Relaxed surfaces of Lu2PtGe6 (C2/m)

Miller indices refer to the conventional cell with roughly a = 8.0 Å, b = 8.1 Å, c = 10.9 Å, beta = 100.5°. A slab's termination, or an adsorbate's site, needn't be the most stable one. Unless it was free, the lattice is the bulk crystal's, which may come from another functional.

A (001) slab (12 Ge, 4 Lu and 2 Pt atoms), relaxed in r2SCAN:
18
Lattice="5.6607 0 0 -0.0429 5.6605 0 0 0 23.5506" pbc="T T F"
Ge 0.805 0.812 7.365
Ge 3.385 3.411 7.406
Ge 3.221 0.996 8.093
Ge 0.972 3.228 8.093
Pt 4.917 4.954 8.666
Lu 4.951 2.089 10.159
Lu 2.052 4.966 10.159
Ge 2.123 2.139 10.403
Ge 4.822 4.859 11.178
Ge 0.796 0.802 12.372
Ge 3.495 3.521 13.148
Lu 3.566 0.694 13.391
Lu 0.667 3.571 13.391
Pt 0.701 0.706 14.885
Ge 4.646 2.432 15.457
Ge 2.397 4.664 15.457
Ge 2.233 2.25 16.145
Ge 4.812 4.849 16.185

A (11-1) slab (24 Ge, 8 Lu and 4 Pt atoms), relaxed in r2SCAN with the first 18 atoms held:
36
Lattice="5.6607 0 0 -1.4243 11.5897 0 0 0 24.0453" pbc="T T F"
Ge -0.574 8.047 10.546
Ge 1.943 8.042 10.543
Ge 0.724 11.494 10.588
Lu 3.522 10.765 10.814
Lu 0.671 2.91 10.891
Ge 3.469 2.181 11.117
Ge 2.25 5.632 11.163
Ge 4.767 5.627 11.159
Ge -0.598 8.971 12.887
Ge 1.918 8.967 12.883
Ge 4.865 1.269 12.991
Pt 0.671 5.147 13.045
Lu 2.069 0.227 13.469
Lu 3.506 3.943 13.499
Pt 3.479 10.613 13.923
Ge 0.71 2.901 13.977
Ge 2.233 6.793 14.085
Ge 4.749 6.788 14.08
Ge -0.631 6.983 7.38
Ge 3.231 10.872 7.758
Ge 1.818 6.972 7.955
Ge 0.937 0.64 8.164
Pt 0.711 2.998 8.226
Lu 3.649 1.863 8.325
Lu 0.659 9.64 8.326
Ge 4.854 4.844 8.703
Pt 3.556 8.628 8.672
Ge 2.361 4.701 8.751
Lu 4.844 1.21 15.956
Ge 2.039 2.056 15.955
Lu 0.664 5.032 16.041
Ge -0.703 10.191 16.021
Ge 1.98 10.214 16.041
Ge 3.487 4.031 16.425
Ge -0.853 7.653 16.471
Ge 2.141 7.675 16.478

A (111) slab (36 Ge, 12 Lu and 6 Pt atoms), relaxed in r2SCAN:
54
Lattice="5.6607 0 0 -1.3385 12.8778 0 0 0 29.2115" pbc="T T F"
Ge 2.165 8.749 7.994
Pt 3.64 10.666 8.013
Ge 5.253 0.154 8.231
Lu 1.002 12.042 8.519
Ge 3.559 1.851 8.654
Ge -0.114 9.293 8.684
Ge 4.895 5.152 9.136
Lu 0.785 2.617 9.193
Ge 2.266 5.133 9.164
Ge 2.075 7.444 10.206
Ge -0.477 7.404 10.3
Lu 3.562 10.261 10.73
Ge 0.542 0.004 10.783
Ge 0.837 11.018 11.268
Ge 2.308 3.943 11.428
Ge 4.825 3.956 11.397
Lu 3.534 1.051 11.472
Pt 0.722 2.079 12.119
Pt 3.578 7.659 12.271
Ge -0.523 5.832 13.019
Ge 2 5.84 13.021
Lu 0.731 8.668 12.955
Ge 2.147 11.74 13.451
Ge 3.498 9.655 13.685
Lu -0.668 12.404 13.791
Ge 2.273 2.219 14.071
Ge 4.792 2.218 14.062
Ge 1.963 4.459 15.141
Ge 5.105 4.46 15.15
Lu 3.566 7.152 15.421
Ge -0.6 9.901 15.526
Ge 0.751 7.816 15.761
Ge 2.237 0.838 16.19
Ge 4.76 0.846 16.192
Lu 2.167 10.888 16.257
Pt -0.68 11.896 16.941
Pt 3.514 4.599 17.093
Lu 0.702 5.627 17.74
Ge 1.928 2.735 17.784
Ge 5.072 2.722 17.814
Ge 2.061 8.537 17.944
Ge 3.694 6.674 18.428
Lu -0.664 9.294 18.481
Ge 3.375 12.152 18.912
Ge 0.822 12.111 19.005
Ge 1.97 1.545 20.048
Lu 3.451 4.061 20.018
Ge 5.002 1.526 20.075
Ge 3.012 10.262 20.528
Ge 0.677 4.827 20.558
Lu 1.896 7.514 20.693
Ge 4.644 6.523 20.98
Pt -0.742 8.89 21.198
Ge 0.733 10.807 21.217
